Relaxed structures: R-3m Bi2Te2S(0001) on R-3m SnSb2Te4(0001)

1 cell of Bi2Te2S(0001) on 1 of SnSb2Te4(0001), with [11-20] along [1-210]; the film is strained by +1.7% and +1.7% in the plane and −2.5% along its normal. The learned potential PET-MAD placed the film on the substrate, for up to three pairs of terminations. DFT then relaxed up to 6 Å on each side of the interface, with the rest of the substrate held and the rest of the film rigid, and the same atoms of each slab alone.

The interface (6 Bi, 3 S, 4 Sb, 2 Sn and 14 Te atoms), relaxed in r2SCAN+rVV10:
29
Lattice="4.3329 0 0 -2.1665 3.7524 0 0 0 69.12" pbc="T T F"
Te 2.168 1.255 7.13
Sb 0.004 0.007 8.796
Te -0.002 2.504 10.779
Sn 2.167 1.251 12.652
Te 0 0 14.533
Sb 0 2.502 16.508
Te 2.167 1.251 18.166
Te 0 0 21.242
Sb 0 2.502 22.9
Te 2.167 1.251 24.875
Sn 0 0 26.755
Te 0.011 2.494 28.641
Sb 2.14 1.264 30.605
Te -2.154 3.743 32.273
Te 0.003 2.492 35.245
Bi 2.17 1.24 36.989
S -2.157 3.739 38.684
Bi 0.011 2.485 40.38
Te 2.178 1.236 42.121
Te -2.153 3.738 45.178
Bi 0.013 2.486 46.919
S 2.179 1.236 48.62
Bi -2.155 3.736 50.321
Te 0.012 2.486 52.062
Te 2.179 1.236 55.119
Bi -2.154 3.737 56.86
S 0.018 2.49 58.549
Bi 2.183 1.241 60.261
Te -2.148 3.741 61.995

The strained slab of R-3m Bi2Te2S(0001) alone (6 Bi, 3 S and 6 Te atoms), relaxed in r2SCAN+rVV10:
15
Lattice="4.3329 0 0 -2.1665 3.7524 0 0 0 40.32" pbc="T T F"
Te 0 2.492 6.785
Bi 2.175 1.237 8.521
S 2.165 3.744 10.22
Bi 0.004 2.487 11.923
Te 2.171 1.237 13.664
Te 2.172 3.739 16.721
Bi 0.005 2.488 18.462
S 2.172 1.238 20.163
Bi 2.17 3.738 21.864
Te 0.004 2.488 23.605
Te 2.172 1.238 26.662
Bi 2.172 3.739 28.403
S 0.01 2.492 30.092
Bi 2.176 1.243 31.805
Te -2.156 3.743 33.538
